Relaxed structures: LaTa on amorphous HfO2

The learned potential PET-MAD made the oxide and the electrode by melting and quenching. DFT then relaxed the atoms toward forces of 0.1 eV/Å.

A periodic stack of oxide and electrode (Hf42La22O84Ta22), relaxed in r2SCAN:
170
Lattice="10.5 0 0 0 10.5 0 0 0 25.6959" pbc="T T T"
Hf 4.057 5.869 0.197
Hf 5.509 0.207 0.274
O 8.786 2.97 0.489
O 7.104 9.295 0.828
O 1.282 2.275 0.907
Hf 7.049 7.135 1.087
O 0.338 7.776 1.138
O 0.609 4.812 1.422
O 9.1 0.62 1.632
O 3.395 4.347 1.582
O 2.067 10.114 1.596
O 5.533 5.95 1.655
O 3.14 7.01 1.683
O 4.738 9.682 1.813
O 6.268 1.362 2.038
Hf 0.102 9.675 2.039
O 8.725 6.587 2.284
Hf 1.861 3.395 2.479
Hf 8.651 2.452 2.641
Hf 0.289 6.347 2.637
Hf 3.242 8.81 2.75
Hf 7.043 9.9 2.893
O 6.712 7.888 2.979
Hf 4.048 5.542 3.22
O 9.045 9.063 3.2
O 10.402 3.11 3.325
O 2.988 1.974 3.502
O 5.338 3.911 3.518
O 1.228 8.042 3.48
Hf 5.028 1.928 3.573
O 2.043 5.114 3.683
O 0.426 0.295 3.775
O 7.925 3.774 3.942
O 8.1 1.015 3.97
O 4.146 7.444 4.058
O 5.453 0.021 4.174
Hf 8.28 7.357 4.282
O 9.847 5.88 4.426
O 2.748 9.748 4.661
O 7.516 9.216 5.012
Hf 1.817 1.104 5.129
Hf 9.399 10.356 5.147
Hf 9.818 3.958 5.281
Hf 6.444 4.242 5.326
O 4.378 5.165 5.398
O 6.737 6.365 5.404
O 5.807 2.211 5.504
Hf 1.389 8.434 5.5
O 9.83 8.309 5.563
O 10.476 2.031 5.723
Hf 4.837 7.201 5.946
Hf 6.331 0.078 6.011
O 2.674 2.76 6.114
O 2.599 7.051 6.378
O 0.784 10.201 6.388
O 8.214 4.006 6.45
Hf 2.673 4.773 6.634
O 0.639 4.575 6.724
O 8.238 0.419 6.785
O 5.514 8.878 6.754
La 4.465 2.224 7.975
La 1.058 2.19 8.101
La 7.715 2.328 8.211
La 9.227 9.533 8.717
La 6.415 6.359 8.981
La 2.649 7.24 9.013
La 5.055 9.48 9.147
La 10.144 5.036 9.204
Ta 3.475 4.474 9.908
La 1.998 10.433 10.023
La 6.633 3.845 10.676
Ta 9.482 1.961 10.844
Ta 7.163 0.468 11.014
Ta 10.291 7.379 11.152
Ta 4.451 1.734 11.291
Ta 1.697 2.875 11.374
Ta 7.694 8.457 11.521
Ta 4.718 6.579 11.758
Ta 1.901 5.743 11.893
Ta 10.196 9.954 12.059
Ta 7.604 6.046 12.35
Ta 9.964 4.43 12.393
Ta 2.446 8.417 12.499
Ta 5.053 9.851 12.492
Ta 3.886 3.938 12.796
Ta 2.688 0.772 13.243
Ta 10.459 1.911 13.39
La 7.124 2.412 13.551
Ta 5.743 7.695 13.997
La 10.428 7.305 14.267
Ta 3.3 6.433 14.396
Ta 5.613 5.098 14.475
La 7.838 9.759 14.508
Ta 0.609 10.382 14.88
Ta 2.941 9.068 15.057
La 1.79 3.53 15.226
La 8.461 5.091 15.286
La 5.028 1.838 15.937
La 9.164 1.697 16.935
La 5.019 8.141 17.34
La 9.186 8.568 17.665
La 1.996 0.317 17.847
La 1.758 6.06 17.85
La 6.668 4.899 18.288
O 6.019 2.455 18.376
O 8.326 0.195 18.85
Hf 4.061 2.844 19.206
O 7.821 7.173 19.232
Hf 6.347 0.618 19.254
O 0.129 5.045 19.266
O 5.806 9.19 19.347
O 5.227 6.55 19.467
O 2.904 4.559 19.564
Hf 0.866 3.297 19.733
O 2.416 1.973 19.944
Hf 9.909 0.309 20.053
O 8.078 4.636 20.304
Hf 9.384 6.293 20.262
O 1.478 10.199 20.306
O 4.658 1.049 20.436
O 5.372 4.03 20.444
O 9.766 2.332 20.53
O 9.823 8.652 20.584
Hf 6.479 7.838 20.677
Hf 4.087 5.656 20.924
O 7.143 1.517 20.969
Hf 1.408 8.289 21.019
Hf 2.999 0.563 21.409
Hf 6.991 3.457 21.49
O 2.376 6.551 21.542
O 7.156 9.513 21.717
O 1.096 3.555 21.848
O 3.223 9.149 21.909
O 10.352 6 22.024
O 8.093 7.121 21.97
O 9.98 0.348 22.137
O 5.078 7.176 22.075
Hf 10.108 2.343 22.568
O 3.598 4.468 22.558
Hf 9.08 8.952 22.615
Hf 6.734 0.66 22.904
O 0.65 8.502 22.882
O 5.561 2.436 22.962
Hf 1.612 5.251 22.95
O 7.209 4.728 23.054
O 2.661 1.381 23.207
O 8.121 2.299 23.162
Hf 8.877 5.971 23.597
O 9.719 4.046 23.734
Hf 4.16 8.26 23.655
Hf 3.87 2.961 23.932
O 8.218 10.225 23.946
O 5.307 9.992 23.977
O 2.808 6.735 24.331
O 9.213 7.821 24.329
O 0.168 1.757 24.481
O 2.124 3.93 24.574
O 0.396 5.933 24.604
O 2.585 9.271 24.727
Hf 7.101 3.679 24.776
Hf 0.862 7.954 24.878
O 6.873 1.504 25.147
O 5.146 4.154 25.095
O 5.292 7.342 25.144
Hf 1.956 0.62 25.379
Hf 8.978 0.909 25.363
O 7.793 5.533 25.419
Hf 0.287 3.783 25.46
O 3.874 1.415 25.55
O 0.102 9.99 25.571

A periodic stack of oxide and electrode (Hf42La22O84Ta22), relaxed in r2SCAN:
170
Lattice="10.5 0 0 0 10.5 0 0 0 25.3132" pbc="T T T"
O 4.447 1.021 0.056
Hf 5.286 2.978 0.093
O 9.349 7.717 0.308
O 6.73 8.678 0.264
Hf 7.614 10.499 0.473
O 6.914 1.813 0.835
Hf 2.605 7.478 0.808
O 0.508 4.959 0.945
O 3.906 9.035 1.062
O 9.354 10.281 1.639
O 2.288 0.509 1.673
O 3.926 2.876 1.664
O 6.911 6.518 1.697
O 6.075 3.983 1.787
O 4.107 6.446 1.765
O 9.274 2.7 1.916
Hf 5.547 8.047 1.852
Hf 4.284 0.762 2.123
Hf 0.402 1.301 2.052
O 1.243 7.467 2.158
O 6.12 10.084 2.209
Hf 9.807 8.283 2.269
Hf 10.165 4.387 2.658
Hf 7.359 2.708 2.751
Hf 4.26 4.603 2.798
O 9.431 6.337 2.815
O 1.105 2.972 3.043
O 8.049 8.432 3.221
O 5.678 1.662 3.534
O 8.19 4.295 3.735
O 2.506 5.213 3.681
Hf 7.498 6.331 3.732
O 3.556 0.027 3.881
O 5.774 7.976 3.905
O 0.429 0.593 3.978
O 8.18 1.235 4.099
Hf 7.123 10.017 4.128
O 5.626 5.251 4.161
O 0.208 8.534 4.154
Hf 1.28 6.744 4.278
O 2.863 8.027 4.401
O 3.91 3.311 4.457
O 0.205 4.945 4.685
Hf 1.784 9.841 4.894
Hf 1.754 3.47 5.027
Hf 4.434 1.444 5.195
O 8.426 6.657 5.456
Hf 4.52 8.344 5.505
O 5.676 10.189 5.559
Hf 9.636 0.902 5.712
O 2.416 1.52 5.696
O 8.371 9.625 5.736
O 10.346 2.803 5.915
Hf 4.864 4.571 6.004
Hf 8.924 4.542 6.173
O 0.977 7.196 6.217
O 4.601 6.608 6.425
O 2.768 4.423 6.479
O 3.145 9.512 6.483
O 0.396 9.92 6.488
O 6.825 4.614 6.591
Hf 9.593 7.984 6.561
O 5.061 2.511 6.751
La 7.054 10.207 7.784
La 2.994 0.826 8.145
La 2.266 7.637 8.132
Ta 9.921 2.484 8.293
La 6.473 6.676 8.27
La 6.783 3.031 8.622
La 2.031 4.469 8.709
Ta 0.217 10.02 8.736
Ta 9.389 5.571 8.832
Ta 8.813 8.277 10.007
Ta 1.208 1.753 10.172
Ta 9.085 0.837 10.403
Ta 6.556 10.424 10.635
La 3.84 8.858 10.727
Ta 0.29 6.378 10.76
Ta 9.823 3.592 10.892
Ta 7.686 5.322 11.066
La 4.376 5.369 11.201
La 4.216 1.948 11.456
Ta 6.502 7.745 11.812
La 1.077 8.944 12.013
Ta 7.259 2.029 12.357
Ta 8.397 9.683 12.618
Ta 9.052 6.855 13.008
La 1.822 4.887 13.128
La 0.544 1.36 13.166
Ta 5.647 10.198 13.341
Ta 6.545 5.5 13.764
Ta 4.424 7.607 13.786
La 9.064 3.656 14.039
Ta 3.005 10.071 14.203
La 4.354 2.497 14.621
Ta 7.012 8.107 14.711
Ta 7.881 0.34 15.044
Ta 9.694 8.8 14.953
La 1.637 7.238 15.093
Ta 8.394 6.052 15.868
La 7.223 2.876 16.541
La 0.487 0.852 16.601
La 5.078 9.871 16.613
La 5.034 5.675 16.691
La 0.894 4.88 17.269
La 8.553 8.159 17.941
O 9.062 1.992 18.256
O 1.653 2.503 18.299
Hf 3.666 2.175 18.477
La 2.203 8.699 18.518
O 6.49 9.466 18.682
O 5.952 2.045 18.761
O 3.961 4.313 18.797
O 3.869 0.012 18.967
Hf 8.236 5 18.975
Hf 7.706 0.732 19.057
O 1.777 6.347 19.138
O 0.656 0.061 19.158
O 10.196 4.151 19.511
O 4.222 7.643 19.504
Hf 0.117 2.16 19.626
O 7.299 6.647 19.624
Hf 3.492 5.759 20.144
Hf 5.162 9.381 20.051
O 9.755 7.769 20.329
Hf 0.211 5.933 20.466
O 3.725 2.154 20.622
O 7.449 3.786 20.552
O 9.076 0.96 20.662
Hf 5.722 2.716 20.719
Hf 10.367 9.643 20.803
O 6.407 0.613 20.863
O 1.717 8.55 20.981
O 1.933 4.835 21.214
O 0.986 2.158 21.421
Hf 7.869 7.322 21.437
O 4.53 4.374 21.46
O 9.087 5.567 21.659
O 6.041 8.488 21.713
O 8.661 9.315 22.007
O 3.665 6.773 22.138
Hf 2.721 3.133 22.169
O 6.62 5.823 22.307
Hf 7.787 0.832 22.467
O 6.482 2.533 22.622
Hf 7.863 4.196 22.688
O 0.51 10.102 22.746
Hf 2.237 8.024 22.842
O 8.999 2.46 22.928
O 0.311 7.185 23.046
Hf 4.841 5.445 23.23
O 2.472 1.456 23.368
Hf 0.317 1.648 23.394
O 1.002 3.673 23.548
O 3.72 9.317 23.508
O 7.878 7.73 23.56
Hf 5.664 8.786 23.655
O 6.539 0.058 23.877
O 3.966 3.752 23.947
Hf 9.732 8.744 23.879
O 8.989 0.185 24.253
O 8.922 5.181 24.29
Hf 0.48 5.349 24.369
O 6.459 4.535 24.46
O 2.356 6.375 24.451
O 5.387 6.947 24.534
Hf 2.618 0.203 24.913
O 1.513 8.871 24.851
Hf 7.473 6.427 25.07
O 0.755 1.27 25.289

A periodic stack of oxide and electrode (Hf42La22O84Ta22), relaxed in r2SCAN:
170
Lattice="10.5 0 0 0 10.5 0 0 0 25.3194" pbc="T T T"
O 6.574 0.321 0.113
Hf 2.948 9.523 0.073
Hf 1.241 3.939 0.296
O 1.317 0.22 0.375
O 7.877 2.571 0.587
O 10.037 5.291 0.839
Hf 6.206 9.006 0.946
Hf 0.581 7.276 0.957
O 10.472 2.607 1.127
O 7.461 5.05 1.174
O 2.084 5.71 1.182
O 4.948 2.211 1.263
O 9.99 9.008 1.432
O 4.679 5.584 1.478
O 7.634 7.5 1.502
O 2.258 8.414 1.707
O 4.171 10.186 1.667
Hf 10.346 0.534 1.802
Hf 6.8 1.382 1.787
O 2.505 3.243 1.785
Hf 8.932 3.789 1.959
O 7.404 9.937 2.416
Hf 3.472 1.598 2.622
Hf 6.382 6.07 2.597
O 5.328 7.966 2.564
O 8.733 1.723 2.754
O 1.489 0.806 2.9
Hf 3.258 4.847 2.917
O 10.468 7.109 2.99
Hf 8.804 8.449 3.033
Hf 3.585 8.747 3.284
O 7.294 4.28 3.459
O 4.146 3.124 3.721
O 6.26 1.509 3.828
O 9.814 4.081 3.831
O 3.069 6.814 3.757
O 9.796 10.069 3.845
O 5.083 5.368 4.038
O 3.717 0.179 4.142
O 7.723 6.965 4.077
O 1.731 4.851 4.377
Hf 8.282 1.042 4.665
Hf 1.149 6.89 4.716
O 1.786 8.841 4.697
Hf 1.198 0.289 4.909
Hf 5.859 3.456 4.909
Hf 8.56 5.217 5.011
O 2.102 2.115 5.106
O 4.625 8.459 5.327
O 10.148 1.554 5.445
Hf 0.573 3.438 5.447
O 7.264 9.94 5.354
Hf 5.281 10.48 5.485
Hf 4.199 6.288 5.638
O 7.659 2.655 5.666
O 9.923 6.67 5.706
O 6.849 5.091 6.046
O 5.184 1.907 6.253
O 4.309 4.328 6.331
O 2.35 6.679 6.5
O 9.55 4.284 6.582
La 6.931 7.757 6.57
Hf 3.289 2.55 6.72
O 1.63 3.748 7.209
La 3.056 8.865 7.507
La 7.515 3.593 7.888
La 0.176 5.803 8.11
La 3.795 5.355 8.776
La 5.008 0.693 8.903
La 2.059 2.775 9.819
La 6.969 7.901 9.983
La 8.17 0.917 10.051
La 0.684 9.224 10.117
La 7.466 4.755 10.815
Ta 5.298 2.392 11.493
Ta 3.861 8.06 11.498
Ta 4.601 5.341 11.624
Ta 1.866 6.093 11.558
La 10.235 3.735 11.73
Ta 3.159 0.346 11.922
Ta 5.917 10.064 12.082
Ta 9.618 6.952 12.341
Ta 8.64 9.475 12.445
Ta 0.403 0.919 12.458
Ta 3.007 3.155 13.016
Ta 7.665 1.774 13.1
Ta 1.407 8.657 13.148
Ta 6.395 7.332 13.251
Ta 5.708 4.106 13.843
Ta 3.619 6.363 13.869
Ta 8.157 5.16 14.135
Ta 4.965 1.359 14.164
Ta 4.174 9.065 14.213
Ta 2.174 0.748 14.508
La 0.9 5.361 14.47
Ta 7.063 9.905 14.764
Ta 9.942 10.226 14.771
Ta 8.915 7.695 14.89
La 10.052 2.622 15.553
La 3.473 3.672 16.317
La 1.85 8.006 16.316
La 6.877 2.445 16.444
La 5.955 6.535 16.565
La 5.41 10.088 17.008
La 9.438 5.779 17.552
La 2.221 0.654 17.711
La 8.911 9.484 17.883
O 4.605 4.471 18.435
O 1.18 5.83 18.782
O 9.64 3.748 18.945
O 7.335 5.471 18.854
O 0.587 9.533 18.978
O 5.277 7.255 19.085
O 6.69 2.147 19.221
Hf 1.212 3.787 19.266
O 0.944 1.783 19.434
Hf 4.603 2.605 19.513
O 9.372 7.471 19.572
Hf 1.054 7.611 19.641
Hf 7.879 3.752 19.8
Hf 4.34 8.954 19.883
O 6.55 9.315 19.961
O 8.928 0.411 20.089
Hf 4.445 5.616 20.07
Hf 7.405 7.229 20.068
O 2.971 4.008 20.544
O 3.06 7.19 20.535
Hf 0.404 0.283 20.567
Hf 7.084 0.677 20.775
O 4.869 0.815 20.756
O 5.651 4.053 20.807
O 2.348 9.619 20.901
O 8.316 5.284 21.201
O 0.509 4.128 21.288
O 5.899 6.381 21.458
O 7.656 2.688 21.714
O 0.689 7.136 21.752
O 1.581 1.473 22.017
O 7.746 7.956 22.093
O 4.477 9.026 22.151
Hf 3.499 0.485 22.294
Hf 10.085 5.491 22.375
O 10.274 9.989 22.419
Hf 2.094 3.475 22.498
Hf 6.758 4.547 22.512
Hf 2.439 7.947 22.474
O 3.888 2.496 22.576
O 7.47 0.168 22.726
O 3.843 6.635 23.098
Hf 5.758 7.688 23.054
Hf 8.778 9.102 23.432
O 2.176 9.759 23.448
O 9.773 2.33 23.491
O 8.556 4.921 23.649
O 1.001 4.853 23.692
Hf 0.555 0.857 23.87
O 6.219 3.04 23.868
Hf 7.959 1.776 23.973
O 6.214 5.917 24.071
O 4.055 0.576 24.297
O 1.887 2.429 24.359
O 3.435 4.33 24.536
O 9.705 7.45 24.466
O 7.151 8.296 24.528
Hf 4.436 2.548 24.608
O 2.031 7.59 24.662
O 9.268 0.183 24.789
Hf 3.651 6.233 25.143
Hf 8.056 6.279 25.058
O 4.641 8.183 25.057

A periodic stack of oxide and electrode (Hf42La22O84Ta22), relaxed in r2SCAN:
170
Lattice="10.5 0 0 0 10.5 0 0 0 25.7837" pbc="T T T"
Hf 3.45 7.405 0.45
O 1.252 1.294 0.462
O 4.649 5.719 0.685
O 9.198 3.204 0.946
O 5.916 2.887 1.037
O 9.682 6.204 1.001
O 2.721 9.24 1.023
O 7.141 10.256 1.046
O 7.155 5.444 1.129
O 1.824 6.281 1.071
O 5.146 8.105 1.352
Hf 7.698 1.852 1.625
Hf 5.126 10.108 1.65
O 3.548 1.205 1.849
O 0.436 9.725 1.791
Hf 8.948 9.456 2.033
O 3.056 3.822 2.168
Hf 8.926 4.747 2.231
O 7.625 7.824 2.194
Hf 5.718 6.323 2.474
Hf 4.69 2.843 2.788
Hf 2.087 10.472 2.821
O 5.99 1.061 2.881
Hf 2.097 5.394 2.93
O 3.633 6.75 2.918
O 8.757 0.72 3.019
O 7.746 3.285 3.051
O 0.234 4.464 3.13
O 4.131 9.734 3.445
O 5.446 4.534 3.657
O 1.104 1.35 3.787
O 9.545 8.546 3.754
O 7.944 5.731 3.872
O 5.697 7.454 4.218
Hf 7.697 7.772 4.348
O 1.888 9.258 4.448
O 4.139 1.95 4.517
Hf 0.77 3.08 4.617
O 1.461 6.774 4.554
Hf 3.58 7.971 4.62
O 2.348 4.325 4.809
O 7.263 9.767 4.847
Hf 5.412 0.337 4.908
Hf 7.396 4.051 5.032
O 9.225 3.003 5.076
Hf 8.663 0.961 5.18
O 6.781 1.996 5.316
Hf 0.287 8.346 5.335
O 8.789 7.488 6.006
O 4.431 9.287 6.019
O 3.531 6.536 6.075
O 9.96 10.118 6.132
La 4.335 3.631 6.198
O 6.215 5.113 6.461
Hf 1.659 5.556 6.461
Ta 9.797 3.386 7.106
O 0.68 7.321 7.099
Ta 6.577 1.747 7.472
Hf 9.292 6.206 7.522
Ta 0.273 0.839 7.65
La 7.813 9.367 7.616
La 5.026 6.925 7.732
La 3.774 0.149 7.921
Ta 7.246 4.347 8.132
O 0.451 4.88 8.121
Ta 8.672 1.584 9.144
La 2.317 3.483 9.113
La 0.855 8.34 9.383
Ta 5.865 2.936 10.01
Ta 6.307 0.205 10.11
La 9.632 4.69 10.449
La 7.305 7.107 10.414
Ta 4.648 5.27 10.729
Ta 8.786 9.873 11.022
La 0.922 1.146 11.108
La 3.788 8.954 11.744
Ta 7.854 1.967 11.811
La 4.245 2.449 12.607
Ta 6.834 4.354 12.666
La 2.205 5.765 12.733
Ta 0.559 8.744 12.684
Ta 6.509 10.031 12.903
Ta 5.213 6.457 13.077
Ta 9.284 0.187 13.603
La 10.058 3.384 13.776
La 8.215 7.141 13.8
Ta 1.554 0.249 14.202
Ta 7.052 2.016 14.514
Ta 2.545 8.321 14.624
Ta 4.326 0.406 14.738
Ta 5.092 8.486 15.171
Ta 7.401 9.799 15.466
La 5.221 4.362 15.586
La 10.136 8.727 16.235
Ta 9.114 1.265 16.316
La 1.854 2.515 16.688
La 8.872 4.342 16.748
La 1.825 5.897 16.911
La 5.911 7.276 17.583
La 2.682 9.757 17.559
La 6.075 0.571 17.791
O 8.486 1.484 18.338
O 0.551 9.272 18.8
O 8.25 4.352 19.013
Hf 10.358 0.729 19.138
O 3.161 3.93 19.293
O 3.51 7.742 19.256
O 1.28 5.851 19.37
O 5.817 2.308 19.488
O 3.904 0.223 19.685
O 5.743 5.851 19.693
O 6.225 8.983 19.658
Hf 0.256 7.553 19.772
Hf 7.806 2.599 19.91
Hf 3.7 5.788 19.999
O 8.758 7.407 19.986
Hf 3.88 2.269 20.162
O 8.909 10.214 20.342
Hf 0.88 3.984 20.418
Hf 7.594 5.676 20.372
O 9.829 2.362 20.486
Hf 4.388 8.992 20.583
Hf 7.657 8.866 21.113
O 0.746 0.365 21.211
O 2.141 2.68 21.535
O 9.867 4.946 21.531
O 7.44 1.468 21.602
O 7.374 4.061 21.594
O 2.419 5.302 21.596
O 0.963 7.743 21.572
O 4.63 3.51 21.704
O 4.22 7.066 21.704
O 7.27 6.939 21.964
Hf 9.464 0.848 22.101
O 5.775 9.046 22.239
O 3.051 9.383 22.232
O 4.214 1.129 22.442
Hf 2.048 0.827 22.604
Hf 6.096 2.418 22.756
Hf 2.421 7.301 22.778
O 8.498 9.694 22.867
Hf 3.145 4.029 23.121
O 9.453 2.57 23.218
Hf 8.806 4.597 23.241
Hf 5.757 7.01 23.312
O 4.776 5.285 23.685
Hf 4.636 10.014 23.696
O 0.262 0.434 23.84
O 6.384 0.675 23.859
O 1.954 2.572 24.103
O 7.145 3.386 24.138
O 2.204 5.643 24.082
O 9.376 6.561 24.177
O 4.098 7.973 24.297
O 7.08 5.807 24.396
O 2.681 0.053 24.451
O 4.416 2.998 24.581
O 10.36 4.317 24.665
O 1.426 7.985 24.652
O 6.756 8.329 24.732
Hf 7.805 10.079 24.745
Hf 10.351 2.334 25.09
Hf 0.552 6.114 25.227
Hf 5.802 4.41 25.379
O 4.742 0.285 25.606
Hf 3.209 1.669 25.648
Hf 0.951 9.754 25.571
O 8.871 1.035 25.696
Hf 8.081 6.995 25.731
O 9.303 8.86 25.777

A periodic stack of oxide and electrode (Hf42La22O84Ta22), relaxed in r2SCAN:
170
Lattice="10.5 0 0 0 10.5 0 0 0 26.2998" pbc="T T T"
Hf 4.557 9.844 0.018
Hf 6.46 3.782 0.107
Hf 1.376 1.249 0.377
Hf 8.181 0.856 0.656
Hf 2.651 4.381 0.668
O 8.19 4.963 0.716
Hf 0.367 8.27 0.889
O 9.97 1.702 1.197
O 6.463 2.001 1.159
O 9.3 9.539 1.175
O 0.486 4.759 1.363
O 1.552 9.917 1.371
O 7.355 7.205 1.716
O 1.967 7.469 1.859
O 7.024 10.079 1.922
O 1.948 2.417 2.034
O 4.4 9.332 1.963
O 5.989 4.554 2.054
O 2.867 5.173 2.427
O 10.024 7.304 2.474
Hf 10.278 3.165 2.687
Hf 7.755 5.37 2.743
Hf 8.406 8.586 2.834
O 8.175 3.098 2.878
O 4.477 1.364 2.96
Hf 2.67 9.011 2.992
Hf 5.99 2.808 3.07
Hf 1.136 5.981 3.158
Hf 5.659 10.227 3.423
O 9.645 4.967 3.561
O 2.032 0.244 3.884
Hf 2.813 2.269 3.855
O 1.378 3.85 4.069
O 10 1.874 4.196
O 7.965 6.822 4.199
O 6.731 1.351 4.328
O 1.78 7.757 4.383
O 7.114 9.21 4.364
O 9.717 9.423 4.353
O 4.502 3.336 4.484
O 4.3 9.04 4.495
O 7.061 4.309 4.699
Hf 0.432 0.37 5.126
Hf 8.204 2.463 5.233
O 0.596 5.847 5.463
Hf 8.995 5.753 5.546
O 1.804 1.965 5.721
Hf 8.307 9.29 5.99
Hf 5.4 4.181 6.147
O 9.002 0.731 6.243
O 9.567 3.793 6.162
Hf 1.215 3.939 6.21
Hf 4.679 8.044 6.23
Hf 1.018 7.699 6.282
O 9.354 7.6 6.463
O 3.163 4.237 6.586
O 5.324 6.132 6.646
O 6.54 8.655 6.809
O 0.827 9.685 6.761
O 6.995 2.897 6.851
O 2.88 7.545 6.984
La 3.197 1.757 7.842
La 7.319 6.843 8.424
Ta 6.001 9.912 8.369
La 9.892 0.487 8.628
La 8.884 3.828 8.629
La 3.492 5.476 8.624
Ta 5.887 2.588 8.725
La 2.692 8.904 9.081
Ta 1.051 3.171 10.089
Ta 5.539 8.123 10.442
Ta 4.752 0.366 10.532
Ta 6.267 4.613 10.617
Ta 7.762 9.764 10.742
Ta 3.95 3.144 10.793
La 0.401 6.13 10.858
Ta 2.037 0.982 11.045
Ta 6.92 1.935 11.089
Ta 0.149 9.373 11.38
Ta 9.78 1.438 11.779
Ta 3.181 9.179 12.232
Ta 8.654 3.763 12.452
La 3.936 6.217 12.491
La 7.8 6.742 12.741
Ta 5.991 9.39 12.826
Ta 4.313 1.214 13.095
Ta 5.717 3.697 13.184
La 1.771 3.589 13.363
Ta 0.974 8.028 13.479
Ta 8.994 9.671 13.515
Ta 7.125 1.413 13.814
La 1.474 0.455 14.394
Ta 9.568 1.976 14.652
Ta 7.863 4.042 14.961
La 10.438 5.939 15.034
La 6.812 8.947 15.543
La 3.298 8.595 15.559
La 4.681 2.064 16
La 5.378 5.087 16.616
La 10.101 9.431 16.584
La 7.615 2.054 17.422
La 1.142 2.911 17.402
La 8.638 5.909 18.29
La 5.17 9.243 18.349
O 6.754 4.333 18.442
La 2.429 6.341 19.009
O 2.091 1.735 19.237
Hf 1.635 10.283 19.475
O 0.202 6.343 19.68
O 8.925 4.082 19.915
O 8.274 7.477 20.017
O 7.323 1.684 20.147
O 10.133 9.876 20.098
O 6.59 9.702 20.226
O 3.798 10.343 20.181
Hf 2.86 3.196 20.401
Hf 6.881 3.733 20.355
O 4.652 7.618 20.353
O 1.793 8.376 20.418
O 4.931 2.834 20.464
Hf 0.057 4.585 20.879
Hf 10.131 7.849 20.931
Hf 8.399 0.111 20.992
Hf 5.433 0.87 21.188
Hf 6.587 7.712 21.215
O 6.555 5.575 21.26
O 0.967 2.812 21.408
O 2.252 5.002 21.462
Hf 3.517 8.766 21.545
O 9.788 6.119 22.058
O 8.146 8.88 22.16
O 9.547 1.024 22.418
O 7.527 3.467 22.354
O 5.276 9.334 22.417
O 2.09 10.402 22.489
O 7.043 0.689 22.582
O 4.405 1.494 22.69
O 0.295 8.345 22.819
Hf 0.879 1.666 23.075
O 3.02 7.569 23.143
Hf 6.543 5.046 23.283
O 6.248 7.192 23.253
O 4.476 5.231 23.38
Hf 2.476 4.939 23.496
O 2.571 2.977 23.69
Hf 8.173 2.097 23.763
Hf 6.913 9.439 23.906
O 10.023 2.932 23.981
Hf 9.834 6.905 24.022
Hf 1.7 9.146 24.047
O 0.626 5.316 24.291
O 6.165 3.127 24.414
O 8.289 5.401 24.366
Hf 4.374 2.068 24.557
Hf 4.468 7.002 24.646
O 8.347 8.147 24.733
O 0.903 0.411 24.834
O 5.549 0.377 24.917
O 8.1 0.33 25.024
O 0.653 7.983 25.278
O 3.324 8.7 25.34
O 5.957 5.672 25.501
O 3.036 5.775 25.48
O 5.873 8.355 25.585
Hf 9.918 4.317 25.711
O 8.278 2.803 25.784
O 1.278 3.17 25.948
O 3.315 0.942 25.994
Hf 7.593 6.818 26.049
O 4.33 3.432 26.292
